Relaxed structures from a DFT study of an O dangling bond (backed by one Si) near the interface of SiO2 on Si0.75Ge0.25(110) strained to Si

They can include metastable forms and reference structures, such as a clean host or a free molecule. Learned potentials proposed many of the starting structures, and made any amorphous part.

A periodic cell (Ge48H11O146Si256, charge -1), relaxed in HSE06:
461
Lattice="10.8886 11.5491 0 -10.8886 11.5491 0 -0.1192 0.8476 31.2664" pbc="T T T"
Si 1.489 4.177 0.449
Si -2.928 6.12 0.627
Si 7.942 13.746 0.65
Si 1.514 15.663 0.566
Si 1.469 19.505 0.647
Si 2.88 6.058 0.738
Si 1.492 7.926 0.657
Si -8.143 9.925 0.737
Si 2.737 9.914 0.719
Si -9.356 11.924 0.666
Si 1.507 11.905 0.652
Si -2.942 13.728 0.682
Si 2.847 17.622 0.672
Si -2.887 17.663 0.661
Si -4.198 8.062 0.848
Si -2.844 9.966 0.796
Si 8.075 9.983 0.815
Si -8.007 13.846 0.791
Si 2.92 13.782 0.794
Si 6.691 15.718 0.843
Si 6.738 8.064 0.869
Si -4.281 11.808 0.862
Si 6.633 11.807 0.874
Si -4.167 15.717 0.865
Si 0.015 4.16 2.4
Si 0.014 0.34 2.524
Si -1.386 2.237 2.465
Si -1.399 6.056 2.459
Si 0.009 11.87 2.527
Si -1.379 13.77 2.489
Si 0.027 15.69 2.475
Si -1.372 17.599 2.49
Ge 0.02 7.978 2.565
Si -1.357 9.949 2.607
Ge 0.028 19.533 2.577
Si -1.336 21.508 2.622
Si -6.896 9.932 2.723
Si 3.993 9.933 2.708
Si 4.016 17.623 2.713
Si 4.037 6.074 2.761
Ge -5.501 8.017 2.808
Ge 5.401 8.024 2.811
Si -5.557 11.835 2.793
Si 5.35 11.823 2.802
Si -6.848 13.78 2.799
Si 4.061 13.758 2.805
Ge -5.468 15.705 2.83
Ge 5.409 15.707 2.817
Si 1.275 4.188 4.456
Si -2.684 6.068 4.491
Si -2.725 13.762 4.481
Si 8.162 13.769 4.465
Si 1.289 15.728 4.502
Si -2.679 17.617 4.506
Si 2.663 6.067 4.627
Si 1.295 7.964 4.614
Ge -2.707 9.928 4.595
Ge 2.649 9.917 4.649
Ge 8.195 9.928 4.605
Si -9.651 11.846 4.557
Si 1.239 11.832 4.556
Si -4.108 11.864 4.618
Si 6.793 11.861 4.625
Si 2.669 17.616 4.61
Si 1.304 19.514 4.62
Si -4.062 7.964 4.677
Si 6.834 7.968 4.684
Ge -8.246 9.926 4.656
Ge -8.281 13.781 4.654
Ge 2.613 13.765 4.653
Si -4.019 15.701 4.678
Si 6.861 15.706 4.666
Si -0.038 0.26 6.517
Ge -1.424 2.185 6.479
Ge -0.02 4.167 6.474
Si -1.392 6.105 6.46
Si 4.081 6.057 6.517
Si -0.029 7.995 6.55
Si -0.037 11.802 6.517
Ge -1.42 13.727 6.489
Ge -0.02 15.712 6.501
Si 4.083 17.605 6.506
Si -1.387 17.653 6.472
Si -5.454 7.985 6.573
Si 5.438 7.984 6.577
Si -6.802 9.914 6.572
Si -1.381 9.903 6.577
Si 4.089 9.911 6.57
Si -5.43 11.823 6.561
Si 5.465 11.818 6.564
Ge -6.812 13.774 6.594
Ge 4.081 13.767 6.594
Si -5.416 15.71 6.563
Si 5.472 15.708 6.556
Si -0.024 19.543 6.555
Si -1.372 21.453 6.585
Ge -2.766 6.07 8.416
Ge -2.765 17.62 8.424
Si 1.333 4.116 8.466
Ge 2.716 6.06 8.479
Si -4.143 8.014 8.525
Si 1.336 8.007 8.473
Si 6.749 8.015 8.53
Si -8.148 9.881 8.504
Si -2.746 9.905 8.493
Si 2.742 9.879 8.503
Si 8.148 9.905 8.498
Ge -9.541 11.825 8.474
Si -4.098 11.823 8.488
Ge 1.347 11.82 8.474
Si 6.795 11.822 8.491
Si -2.764 13.745 8.472
Si 8.125 13.746 8.466
Si -8.186 13.781 8.533
Si 2.704 13.775 8.533
Si -4.114 15.658 8.497
Si 1.337 15.661 8.482
Si 6.774 15.658 8.491
Ge 2.718 17.607 8.476
Si 1.34 19.555 8.478
Si -1.4 2.188 10.388
Si -0.011 4.085 10.395
Ge -1.343 6.064 10.388
Si 4.077 6.089 10.433
Si 0.018 8.024 10.425
Si -1.38 9.9 10.407
Ge -5.487 11.814 10.44
Si -0.038 11.818 10.436
Ge 5.406 11.813 10.443
Si -1.4 13.736 10.391
Si -0.01 15.632 10.406
Ge -1.341 17.612 10.394
Si 4.076 17.635 10.434
Si 0.021 19.571 10.431
Si -1.374 21.45 10.412
Si -0.035 23.369 10.437
Si -5.46 7.985 10.478
Si 5.431 7.988 10.482
Si -6.855 9.859 10.47
Si 4.035 9.861 10.471
Si 4.01 13.748 10.465
Si -6.88 13.752 10.465
Ge -5.473 15.675 10.46
Ge 5.415 15.672 10.454
Si 1.318 4.096 12.337
Si -2.758 13.735 12.314
Si 8.134 13.735 12.314
Si 1.318 15.64 12.346
Ge -2.753 6.048 12.374
Ge 2.674 6.062 12.351
Si -4.149 7.984 12.434
Si 1.306 8.018 12.399
Si 6.745 7.988 12.437
Si -8.182 9.892 12.415
Ge -2.731 9.891 12.381
Si 2.707 9.894 12.416
Ge 8.166 9.893 12.387
Si -9.543 11.796 12.353
Si -4.115 11.829 12.395
Si 1.34 11.795 12.354
Si 6.779 11.829 12.398
Si -8.214 13.73 12.39
Si 2.675 13.724 12.39
Si -4.105 15.638 12.41
Si 6.782 15.636 12.404
Ge -2.752 17.599 12.377
Ge 2.676 17.606 12.36
Si 1.308 19.563 12.405
Ge -1.359 2.201 14.24
Ge -1.37 13.752 14.242
Si 0.012 4.143 14.281
Si -1.355 6.055 14.294
Ge 4.101 6.056 14.328
Si -0.025 7.97 14.345
Si -5.476 11.811 14.31
Ge 0.01 11.763 14.342
Si 5.423 11.808 14.318
Si -6.832 13.709 14.292
Si 4.056 13.7 14.293
Si -5.465 15.61 14.323
Si 5.421 15.602 14.315
Si 0.006 15.689 14.285
Si -1.356 17.603 14.297
Ge 4.095 17.596 14.346
Ge 0.023 23.314 14.343
Si -5.469 8.018 14.391
Si 5.426 8.025 14.394
Si -1.412 9.845 14.371
Si -6.86 9.905 14.384
Si 4.031 9.908 14.385
Si -0.022 19.516 14.354
Si -1.4 21.396 14.377
Si 1.468 4.085 16.131
Si 1.456 15.623 16.135
Ge -2.82 6.039 16.173
Si -2.831 9.878 16.249
Si -4.14 11.803 16.235
Si 6.764 11.797 16.245
Si -8.102 13.704 16.249
Si 2.776 13.694 16.246
Si 6.756 15.608 16.23
Ge -2.815 17.593 16.178
Si 2.736 6.023 16.266
Si 8.084 9.876 16.264
Si -9.523 11.834 16.327
Si 1.35 11.829 16.326
Ge -2.7 13.72 16.254
Ge 8.212 13.712 16.257
Si -4.151 15.624 16.256
Si 2.721 17.558 16.289
Si -4.225 7.99 16.395
Ge 1.308 7.956 16.356
Si 6.681 8.001 16.395
Si -8.174 9.909 16.374
Si 2.712 9.91 16.373
Ge 1.307 19.502 16.369
Si 0.189 4.17 18.036
Si -1.374 5.911 18.019
Si 0.174 15.706 18.039
Si -1.366 17.466 18.023
Si -1.492 9.938 18.149
Si -1.208 2.298 18.165
Si 4.036 5.968 18.212
Si -0.238 7.947 18.228
Si -5.424 11.777 18.202
Si -0.048 11.782 18.243
Si 5.463 11.772 18.202
Si -6.765 13.708 18.198
Si 4.126 13.702 18.184
Si -1.235 13.844 18.158
Si -5.442 15.639 18.228
Si 5.468 15.615 18.188
Si 4.032 17.46 18.23
Si -1.464 21.487 18.172
Si -0.025 23.328 18.246
Si -0.208 19.484 18.27
Si -5.648 7.904 18.38
Si 5.28 7.931 18.387
Si -6.888 9.963 18.383
Si 3.997 9.962 18.384
O -2.29 5.475 19.318
O -2.3 17.031 19.31
O 1.044 4.312 19.448
H -7.691 13.695 19.367
H 3.212 13.706 19.363
O -2.256 14.281 19.374
O 8.662 14.28 19.381
O -2.373 10.056 19.539
O -4.422 11.726 19.507
O 6.457 11.726 19.511
O 6.404 15.605 19.546
O 1.012 15.827 19.461
O 3.097 5.95 19.558
O 8.556 10.117 19.562
O -10.05 11.521 19.618
O 0.839 11.552 19.605
O -4.494 15.63 19.581
O 3.185 17.294 19.629
O -4.846 7.643 19.808
O 6.088 7.685 19.816
O -7.75 10.297 19.758
O 3.119 10.279 19.752
Si -2.914 4.102 19.912
Si -2.915 15.661 19.915
Si 1.89 5.308 20.41
Si -3.462 10.826 20.444
Si 0.253 7.893 20.512
Si 7.451 10.876 20.458
Si 1.928 16.718 20.458
Si 0.364 19.381 20.546
Si -9.116 10.617 20.585
Si 1.752 10.622 20.57
O 0.98 6.514 20.967
O 1.074 9.213 20.953
O 1.115 18.006 21.008
O 1.148 20.731 20.982
H -1.064 7.939 21.167
H -0.943 19.402 21.224
Si -4.837 8.186 21.328
Si 6.135 8.211 21.344
O -4.291 9.706 21.256
O 6.677 9.732 21.288
O -2.636 4.132 21.469
O -2.768 11.823 21.506
O 8.104 11.918 21.501
O -2.573 15.697 21.461
O 2.455 4.484 21.658
O 2.39 15.761 21.672
O 1.898 11.427 21.944
O -6.321 8.24 21.991
O -8.987 11.444 21.953
O 4.682 8.243 22.052
O -3.978 7.218 22.307
O -3.844 18.797 22.292
O -7.818 13.626 22.536
O -5.967 15.512 22.49
O 4.844 15.342 22.552
Si -7.553 15.212 22.704
O -4.271 13.578 22.817
Si 3.264 15.039 22.815
Si -2.231 4.621 22.935
O 3.047 13.435 22.944
Si -2.186 16.153 22.938
O -1.782 6.179 23.002
Si -3.23 12.365 22.96
Si 7.732 12.375 23.01
O 6.626 13.537 23.037
O -1.697 17.699 23.036
Si -8.842 12.533 23.143
Si 1.901 12.324 23.288
O -0.998 3.731 23.441
Si -2.853 7.297 23.498
Si -4.823 14.932 23.49
O -0.984 15.248 23.484
Si -2.761 18.831 23.512
O 0.696 1.738 23.618
Si -6.509 8.356 23.598
O -2.567 8.901 23.611
O 0.572 13.193 23.601
Si 6.03 14.922 23.588
Si 4.53 8.31 23.671
O 7.058 11.135 23.749
O -3.985 11.186 23.729
O -2.397 20.411 23.697
O -3.623 4.402 23.755
O -1.966 12.816 23.829
O 9.055 12.812 23.793
O -3.575 15.931 23.754
O -7.763 9.284 23.96
O 3.312 9.254 24.064
Si -0.691 2.327 24.185
O 2.963 4.019 24.24
O 4.269 6.816 24.234
O -5.15 8.961 24.242
Si -0.768 13.818 24.203
O 4.065 18.436 24.216
O 5.917 8.896 24.299
O 2.895 15.62 24.289
Si -3.737 9.743 24.378
Si 7.301 9.72 24.437
O -8.24 11.786 24.449
O 2.055 11.377 24.58
O -5.54 14.669 24.919
H 0.321 20.802 24.9
O 0.753 21.656 24.887
O -3.142 6.889 25.047
Si -8.534 10.283 24.976
O 5.307 14.816 25.042
O -3.044 18.396 25.067
Si 2.307 9.879 25.192
O 1.068 8.938 25.495
Si -6.933 15.271 25.498
Si 3.872 15.362 25.565
Si 3.672 6.576 25.736
O -0.763 2.601 25.781
O 2.088 6.702 25.773
O -0.806 14.071 25.808
Si 3.6 18.264 25.76
O -3.342 9.981 25.921
O 2.002 18.521 25.905
O -0.688 7.285 25.997
O 7.686 10.011 25.975
O -6.695 16.676 26.246
O -0.592 18.699 26.154
O -1.876 4.943 26.264
Si -2.081 6.55 26.252
O 3.999 16.796 26.308
Si -2.074 18.029 26.31
H 6.294 12.105 26.445
O -1.833 16.433 26.355
Si 0.851 7.489 26.549
O -8.003 10.035 26.49
H -4.244 12.296 26.528
O -7.58 14.18 26.472
O 3.238 14.247 26.528
O 4.353 7.714 26.649
O -6.513 7.857 26.583
O 3.151 10.087 26.585
Si -1.399 3.556 26.935
Si 6.758 10.844 27.029
Si -4.123 10.917 26.997
Si -1.429 14.997 26.978
Si 0.802 18.622 26.976
O -5.575 10.288 27.231
Si -6.81 9.285 27.283
Si 4.163 9.133 27.385
O 5.563 9.889 27.46
O -2.767 7.075 27.625
O 8.183 14.425 27.643
O 0.732 6.075 27.701
O -2.744 14.358 27.681
O -2.734 18.607 27.663
O -9.504 13.015 27.841
O 1.129 8.417 27.897
O 1.389 12.883 27.858
Si -8.244 14.015 27.922
O 0.979 19.929 27.892
Si 2.659 13.861 27.971
O 0.879 17.382 27.98
O -0.373 3.784 28.154
O -0.385 15.172 28.202
O -3.361 10.87 28.417
O 7.554 11.138 28.397
O 2.201 3.908 28.489
Si 0.82 4.801 28.608
O -0.999 12.051 28.594
O 9.92 12.171 28.614
O -1.145 9.447 28.739
O 2.191 15.223 28.721
O -1.195 21.119 28.713
O -7.045 8.889 28.841
Si 0.804 16.041 28.848
O 3.835 8.764 28.933
O 3.779 13.097 28.854
O -7.185 13.243 28.886
O -3.49 5 28.978
Si -3.448 6.598 28.99
Si -10.296 12.237 28.995
Si 0.554 12.153 29.026
Si -3.391 14.931 29.049
Si 7.501 14.955 29.007
O -3.373 16.527 29.002
Si -3.405 18.122 29.043
O -4.966 7.174 29.096
Si 0.429 9.203 29.066
Si -1.922 10.811 29.097
Si 8.964 10.965 29.101
O 5.978 14.431 29.109
O -4.934 14.496 29.136
Si 0.364 20.846 29.051
O 1.149 22.262 29.104
O 1.132 10.665 29.246
O -4.926 18.651 29.163
Si -6.128 8.006 29.85
Si 4.806 7.945 29.924
Si 4.833 13.668 29.932
Si -6.099 13.751 29.952
O 0.663 5.064 30.234
O -2.579 7.048 30.299
O 8.337 14.506 30.337
O -2.519 18.59 30.331
O -10.174 12.934 30.449
O 0.66 12.939 30.443
O -2.556 14.454 30.365
O 0.552 16.4 30.406
O 0.525 8.528 30.539
O 0.485 20.18 30.519
O -2.06 10.913 30.7
O 8.837 10.99 30.707
O 3.776 18.55 30.659
O 3.883 6.943 30.793
O 5.524 12.503 30.812
O -5.41 12.562 30.808
O -5.402 9.021 30.876
O 5.556 9.01 30.882
H -7.31 10.794 30.872
H 3.587 10.785 30.868
O 4.012 14.641 30.932
O -6.884 14.736 30.965
H -5.247 16.598 31.009
H 5.583 16.601 31.008
